Relaxed structures from a DFT study of SiHI2 adsorbed on Si-terminated PtSi(011) (axes b < a < c)

They can include metastable forms and reference structures, such as a clean host or a free molecule. Learned potentials proposed many of the starting structures, and made any amorphous part.

A slab (HI2Pt48Si49), relaxed in rev-vdW-DF2 with the first 48 atoms held:
100
Lattice="13.2958 0 0 -5.9615 11.8844 0 0 0 25" pbc="T T F"
Si 6.135 1.099 6
Si 12.101 1.52 6
Si 1.321 4.07 6
Si 7.286 4.491 6
Si -3.494 7.041 6
Si 2.472 7.462 6
Si 4.988 10.012 6
Si -2.342 10.433 6
Pt 3.877 0.831 6.859
Pt 8.06 2.352 6.859
Pt -0.938 3.802 6.859
Pt 3.245 5.323 6.859
Pt 7.544 6.773 6.859
Pt -1.569 8.294 6.859
Pt 2.729 9.744 6.859
Pt 6.912 11.265 6.859
Pt 10.164 0.376 7.21
Pt 1.167 1.826 7.21
Pt 5.35 3.347 7.21
Pt 9.648 4.797 7.21
Pt 0.535 6.318 7.21
Pt 4.834 7.768 7.21
Pt -4.279 9.289 7.21
Pt 0.019 10.739 7.21
Si 7.906 0.108 8.069
Si 10.422 2.658 8.069
Si 3.091 3.079 8.069
Si 5.607 5.629 8.069
Si -1.723 6.051 8.069
Si 0.793 8.601 8.069
Si 6.758 9.022 8.069
Si -4.021 11.572 8.069
Si 4.608 0.151 9.099
Si 7.124 2.701 9.099
Si -0.206 3.122 9.099
Si 2.31 5.672 9.099
Si 8.275 6.093 9.099
Si -2.505 8.643 9.099
Si 3.461 9.065 9.099
Si 5.977 11.615 9.099
Pt 0.567 0.984 9.958
Pt 4.866 2.433 9.958
Pt 9.049 3.955 9.958
Pt 0.051 5.405 9.958
Pt 4.234 6.926 9.958
Pt 8.533 8.376 9.958
Pt -0.58 9.897 9.958
Pt 3.719 11.347 9.958
Pt 6.951 0.472 10.266
Pt 11.171 1.971 10.263
Pt 2.137 3.447 10.269
Pt 6.358 4.939 10.266
Pt -2.678 6.417 10.266
Pt 1.544 7.914 10.269
Pt 5.806 9.384 10.266
Pt -3.259 10.875 10.267
Si 2.863 1.3 11.099
Si 8.941 1.641 11.122
Si -1.974 4.274 11.126
Si 4.128 4.617 11.126
Si 6.511 7.24 11.128
Si -0.689 7.583 11.122
Si 1.692 10.216 11.122
Si 7.797 10.551 11.09
Si -0.457 1.236 12.282
Si 5.54 1.656 12.284
Si 8.041 4.207 12.295
Si 0.709 4.626 12.285
Si 3.221 7.171 12.294
Si 9.186 7.592 12.292
Si -1.598 10.147 12.282
Si 4.361 10.565 12.281
Pt 1.534 2.427 13.025
Pt 10.021 5.41 13.049
Pt 5.194 8.378 13.04
Pt 0.382 11.346 13.045
Pt 10.529 0.985 13.059
Pt 5.72 3.962 13.062
Pt 0.89 6.936 13.05
Pt -3.925 9.896 13.083
Pt 3.589 0.444 13.201
Pt 7.833 1.905 13.201
Pt -1.244 3.407 13.212
Pt 3.008 4.878 13.2
Pt 7.233 6.377 13.22
Pt -1.806 7.864 13.2
Pt 2.414 9.348 13.206
Pt 6.674 10.814 13.162
Si 1.304 0.177 14.065
Si 3.798 2.723 14.131
Si 7.465 8.676 14.141
Si 9.769 3.149 14.17
Si -1.006 5.705 14.163
Si 4.95 6.121 14.187
Si 0.133 9.097 14.174
Si 2.656 11.635 14.169
Si 0.77 0.469 16.326
H -0.553 1.105 16.585
I 2.471 1.911 17.406
I 8.063 10.121 17.408

A slab (HI2Pt48Si49), relaxed in rev-vdW-DF2 with the first 48 atoms held:
100
Lattice="13.2958 0 0 -5.9615 11.8844 0 0 0 25" pbc="T T F"
Si 6.135 1.099 6
Si 12.101 1.52 6
Si 1.321 4.07 6
Si 7.286 4.491 6
Si -3.494 7.041 6
Si 2.472 7.462 6
Si 4.988 10.012 6
Si -2.342 10.433 6
Pt 3.877 0.831 6.859
Pt 8.06 2.352 6.859
Pt -0.938 3.802 6.859
Pt 3.245 5.323 6.859
Pt 7.544 6.773 6.859
Pt -1.569 8.294 6.859
Pt 2.729 9.744 6.859
Pt 6.912 11.265 6.859
Pt 10.164 0.376 7.21
Pt 1.167 1.826 7.21
Pt 5.35 3.347 7.21
Pt 9.648 4.797 7.21
Pt 0.535 6.318 7.21
Pt 4.834 7.768 7.21
Pt -4.279 9.289 7.21
Pt 0.019 10.739 7.21
Si 7.906 0.108 8.069
Si 10.422 2.658 8.069
Si 3.091 3.079 8.069
Si 5.607 5.629 8.069
Si -1.723 6.051 8.069
Si 0.793 8.601 8.069
Si 6.758 9.022 8.069
Si -4.021 11.572 8.069
Si 4.608 0.151 9.099
Si 7.124 2.701 9.099
Si -0.206 3.122 9.099
Si 2.31 5.672 9.099
Si 8.275 6.093 9.099
Si -2.505 8.643 9.099
Si 3.461 9.065 9.099
Si 5.977 11.615 9.099
Pt 0.567 0.984 9.958
Pt 4.866 2.433 9.958
Pt 9.049 3.955 9.958
Pt 0.051 5.405 9.958
Pt 4.234 6.926 9.958
Pt 8.533 8.376 9.958
Pt -0.58 9.897 9.958
Pt 3.719 11.347 9.958
Pt 6.94 0.479 10.264
Pt 11.176 1.968 10.276
Pt 2.14 3.444 10.268
Pt 6.361 4.939 10.264
Pt -2.675 6.414 10.265
Pt 1.542 7.91 10.268
Pt 5.81 9.383 10.259
Pt -3.267 10.881 10.266
Si 2.844 1.3 11.121
Si 8.935 1.653 11.111
Si -1.967 4.274 11.128
Si 4.132 4.607 11.122
Si 6.515 7.24 11.12
Si -0.69 7.58 11.131
Si 1.702 10.216 11.072
Si 7.798 10.552 11.123
Si -0.433 1.224 12.288
Si 5.543 1.64 12.278
Si 8.061 4.204 12.287
Si 0.72 4.612 12.297
Si 3.248 7.143 12.28
Si 9.212 7.591 12.294
Si -1.587 10.134 12.288
Si 4.405 10.546 12.281
Pt 1.552 2.424 13.047
Pt 5.733 3.943 13.043
Pt 0.918 6.912 13.049
Pt 5.221 8.362 13.043
Pt 10.529 0.967 13.06
Pt 10.038 5.41 13.055
Pt 2.437 9.326 13.141
Pt -3.903 9.899 13.057
Pt 0.399 11.331 13.058
Pt 3.591 0.43 13.2
Pt 7.842 1.921 13.207
Pt -1.239 3.388 13.203
Pt 3.032 4.861 13.208
Pt 7.252 6.365 13.199
Pt -1.781 7.847 13.233
Pt 6.698 10.817 13.207
Si 0.181 9.087 14.101
Si 2.656 11.628 14.065
Si 1.306 0.181 14.165
Si 3.829 2.714 14.172
Si 9.778 3.147 14.165
Si -0.996 5.679 14.191
Si 4.972 6.104 14.164
Si 7.491 8.651 14.17
Si 2.852 11.306 16.383
I 4.872 10.063 17.046
I 0.806 10.06 17.136
H 8.788 0.686 17.175

A slab (HI2Pt48Si49), relaxed in rev-vdW-DF2 with the first 48 atoms held:
100
Lattice="13.2958 0 0 -5.9615 11.8844 0 0 0 25" pbc="T T F"
Si 6.135 1.099 6
Si 12.101 1.52 6
Si 1.321 4.07 6
Si 7.286 4.491 6
Si -3.494 7.041 6
Si 2.472 7.462 6
Si 4.988 10.012 6
Si -2.342 10.433 6
Pt 3.877 0.831 6.859
Pt 8.06 2.352 6.859
Pt -0.938 3.802 6.859
Pt 3.245 5.323 6.859
Pt 7.544 6.773 6.859
Pt -1.569 8.294 6.859
Pt 2.729 9.744 6.859
Pt 6.912 11.265 6.859
Pt 10.164 0.376 7.21
Pt 1.167 1.826 7.21
Pt 5.35 3.347 7.21
Pt 9.648 4.797 7.21
Pt 0.535 6.318 7.21
Pt 4.834 7.768 7.21
Pt -4.279 9.289 7.21
Pt 0.019 10.739 7.21
Si 7.906 0.108 8.069
Si 10.422 2.658 8.069
Si 3.091 3.079 8.069
Si 5.607 5.629 8.069
Si -1.723 6.051 8.069
Si 0.793 8.601 8.069
Si 6.758 9.022 8.069
Si -4.021 11.572 8.069
Si 4.608 0.151 9.099
Si 7.124 2.701 9.099
Si -0.206 3.122 9.099
Si 2.31 5.672 9.099
Si 8.275 6.093 9.099
Si -2.505 8.643 9.099
Si 3.461 9.065 9.099
Si 5.977 11.615 9.099
Pt 0.567 0.984 9.958
Pt 4.866 2.433 9.958
Pt 9.049 3.955 9.958
Pt 0.051 5.405 9.958
Pt 4.234 6.926 9.958
Pt 8.533 8.376 9.958
Pt -0.58 9.897 9.958
Pt 3.719 11.347 9.958
Pt 6.95 0.473 10.264
Pt 11.17 1.972 10.259
Pt 2.136 3.444 10.276
Pt 6.359 4.941 10.265
Pt -2.679 6.415 10.266
Pt 1.545 7.914 10.268
Pt 5.805 9.382 10.268
Pt -3.257 10.875 10.264
Si 2.859 1.3 11.111
Si 8.938 1.642 11.12
Si -1.972 4.274 11.123
Si 4.129 4.615 11.127
Si 6.511 7.239 11.131
Si -0.687 7.582 11.12
Si 1.692 10.216 11.122
Si 7.795 10.559 11.074
Si -0.457 1.238 12.282
Si 5.531 1.662 12.287
Si 8.042 4.21 12.294
Si 0.715 4.619 12.288
Si 3.226 7.168 12.297
Si 9.195 7.583 12.289
Si -1.594 10.146 12.279
Si 4.356 10.563 12.28
Pt 10.521 0.989 13.043
Pt 0.897 6.932 13.047
Pt 5.193 8.377 13.048
Pt 0.381 11.349 13.042
Pt 1.532 2.418 13.058
Pt 5.722 3.969 13.055
Pt 10.025 5.407 13.056
Pt -3.92 9.895 13.058
Pt 6.67 10.816 13.144
Pt 3.589 0.443 13.207
Pt 7.826 1.908 13.198
Pt -1.243 3.409 13.206
Pt 3.01 4.869 13.203
Pt 7.239 6.382 13.231
Pt -1.8 7.86 13.199
Pt 2.412 9.346 13.207
Si 1.295 0.161 14.066
Si 7.469 8.69 14.105
Si 3.816 2.723 14.165
Si 9.762 3.147 14.169
Si -0.998 5.706 14.165
Si 4.95 6.113 14.19
Si 0.136 9.096 14.172
Si 2.654 11.637 14.164
Si 0.927 0.211 16.384
I 12.194 1.447 17.039
H 2.066 0.781 17.162
I 8.094 9.718 17.162

A slab (HI2Pt48Si49), relaxed in rev-vdW-DF2 with the first 48 atoms held:
100
Lattice="13.2958 0 0 -5.9615 11.8844 0 0 0 25" pbc="T T F"
Si 6.135 1.099 6
Si 12.101 1.52 6
Si 1.321 4.07 6
Si 7.286 4.491 6
Si -3.494 7.041 6
Si 2.472 7.462 6
Si 4.988 10.012 6
Si -2.342 10.433 6
Pt 3.877 0.831 6.859
Pt 8.06 2.352 6.859
Pt -0.938 3.802 6.859
Pt 3.245 5.323 6.859
Pt 7.544 6.773 6.859
Pt -1.569 8.294 6.859
Pt 2.729 9.744 6.859
Pt 6.912 11.265 6.859
Pt 10.164 0.376 7.21
Pt 1.167 1.826 7.21
Pt 5.35 3.347 7.21
Pt 9.648 4.797 7.21
Pt 0.535 6.318 7.21
Pt 4.834 7.768 7.21
Pt -4.279 9.289 7.21
Pt 0.019 10.739 7.21
Si 7.906 0.108 8.069
Si 10.422 2.658 8.069
Si 3.091 3.079 8.069
Si 5.607 5.629 8.069
Si -1.723 6.051 8.069
Si 0.793 8.601 8.069
Si 6.758 9.022 8.069
Si -4.021 11.572 8.069
Si 4.608 0.151 9.099
Si 7.124 2.701 9.099
Si -0.206 3.122 9.099
Si 2.31 5.672 9.099
Si 8.275 6.093 9.099
Si -2.505 8.643 9.099
Si 3.461 9.065 9.099
Si 5.977 11.615 9.099
Pt 0.567 0.984 9.958
Pt 4.866 2.433 9.958
Pt 9.049 3.955 9.958
Pt 0.051 5.405 9.958
Pt 4.234 6.926 9.958
Pt 8.533 8.376 9.958
Pt -0.58 9.897 9.958
Pt 3.719 11.347 9.958
Pt 6.949 0.468 10.277
Pt 11.174 1.969 10.266
Pt 2.139 3.442 10.259
Pt 6.363 4.941 10.267
Pt -2.685 6.413 10.266
Pt 1.553 7.913 10.266
Pt 5.807 9.386 10.268
Pt -3.271 10.882 10.264
Si 2.844 1.3 11.122
Si 8.942 1.64 11.127
Si -1.976 4.268 11.114
Si 4.133 4.607 11.124
Si 6.512 7.241 11.122
Si -0.697 7.599 11.073
Si 1.71 10.217 11.119
Si 7.794 10.554 11.121
Si -0.424 1.223 12.286
Si 5.543 1.641 12.294
Si 8.067 4.184 12.297
Si 0.738 4.603 12.291
Si 3.253 7.163 12.284
Si 9.201 7.58 12.276
Si -1.596 10.159 12.273
Si 4.394 10.558 12.29
Pt 10.551 0.984 13.039
Pt 5.74 3.952 13.047
Pt 0.913 6.922 13.004
Pt -3.911 9.893 13.046
Pt 1.548 2.425 13.055
Pt 10.031 5.39 13.098
Pt 5.231 8.368 13.051
Pt 0.39 11.333 13.084
Pt 3.575 0.432 13.205
Pt 7.844 1.887 13.214
Pt -1.232 3.405 13.209
Pt 3.039 4.869 13.208
Pt 7.268 6.367 13.199
Pt -1.799 7.862 13.167
Pt 2.449 9.34 13.196
Pt 6.694 10.815 13.206
Si -0.988 5.726 14.071
Si 0.16 9.049 14.06
Si 1.295 0.168 14.173
Si 3.838 2.713 14.171
Si 9.783 3.133 14.172
Si 4.984 6.118 14.162
Si 7.492 8.659 14.175
Si 2.688 11.631 14.191
Si -0.52 5.765 16.373
I 1.478 4.482 17.029
I -0.175 8.178 17.051
H -1.641 5.319 17.253

A slab (HI2Pt48Si49), relaxed in rev-vdW-DF2 with the first 48 atoms held:
100
Lattice="13.2958 0 0 -5.9615 11.8844 0 0 0 25" pbc="T T F"
Si 6.135 1.099 6
Si 12.101 1.52 6
Si 1.321 4.07 6
Si 7.286 4.491 6
Si -3.494 7.041 6
Si 2.472 7.462 6
Si 4.988 10.012 6
Si -2.342 10.433 6
Pt 3.877 0.831 6.859
Pt 8.06 2.352 6.859
Pt -0.938 3.802 6.859
Pt 3.245 5.323 6.859
Pt 7.544 6.773 6.859
Pt -1.569 8.294 6.859
Pt 2.729 9.744 6.859
Pt 6.912 11.265 6.859
Pt 10.164 0.376 7.21
Pt 1.167 1.826 7.21
Pt 5.35 3.347 7.21
Pt 9.648 4.797 7.21
Pt 0.535 6.318 7.21
Pt 4.834 7.768 7.21
Pt -4.279 9.289 7.21
Pt 0.019 10.739 7.21
Si 7.906 0.108 8.069
Si 10.422 2.658 8.069
Si 3.091 3.079 8.069
Si 5.607 5.629 8.069
Si -1.723 6.051 8.069
Si 0.793 8.601 8.069
Si 6.758 9.022 8.069
Si -4.021 11.572 8.069
Si 4.608 0.151 9.099
Si 7.124 2.701 9.099
Si -0.206 3.122 9.099
Si 2.31 5.672 9.099
Si 8.275 6.093 9.099
Si -2.505 8.643 9.099
Si 3.461 9.065 9.099
Si 5.977 11.615 9.099
Pt 0.567 0.984 9.958
Pt 4.866 2.433 9.958
Pt 9.049 3.955 9.958
Pt 0.051 5.405 9.958
Pt 4.234 6.926 9.958
Pt 8.533 8.376 9.958
Pt -0.58 9.897 9.958
Pt 3.719 11.347 9.958
Pt 6.363 4.944 10.242
Pt 6.953 0.458 10.258
Pt 11.169 1.974 10.278
Pt 2.136 3.444 10.28
Pt -2.675 6.412 10.274
Pt 1.55 7.906 10.256
Pt 5.806 9.39 10.265
Pt -3.267 10.881 10.264
Si 2.839 1.294 11.111
Si 8.925 1.644 11.144
Si -1.944 4.271 11.114
Si 4.114 4.641 11.104
Si 6.513 7.246 11.12
Si -0.677 7.575 11.126
Si 1.717 10.2 11.119
Si 7.8 10.553 11.128
Si -0.391 1.223 12.291
Si 5.582 1.604 12.25
Si 8.054 4.185 12.283
Si 0.745 4.62 12.284
Si 3.255 7.175 12.293
Si 9.207 7.582 12.288
Si -1.569 10.112 12.282
Si 4.421 10.566 12.268
Pt 5.729 3.954 12.944
Pt 10.034 5.382 13.047
Pt 0.927 6.933 13.037
Pt 5.232 8.379 13.049
Pt -3.882 9.891 13.034
Pt 0.407 11.299 13.021
Pt 10.571 0.988 13.053
Pt 1.573 2.422 13.103
Pt 3.602 0.419 13.195
Pt -1.174 3.412 13.202
Pt 3.035 4.906 13.223
Pt 7.247 6.363 13.196
Pt -1.789 7.819 13.206
Pt 2.464 9.349 13.209
Pt 6.714 10.819 13.217
Pt 7.853 1.863 13.361
Si 3.86 2.741 13.998
Si 9.865 3.163 14.073
Si 1.323 0.155 14.185
Si -0.959 5.701 14.21
Si 4.981 6.125 14.185
Si 7.503 8.66 14.177
Si 0.161 9.075 14.159
Si 2.853 11.546 14.243
Si 7.284 1.72 15.66
I 4.834 2.53 16.493
H 7.336 0.589 16.644
I 9.009 3.331 16.8
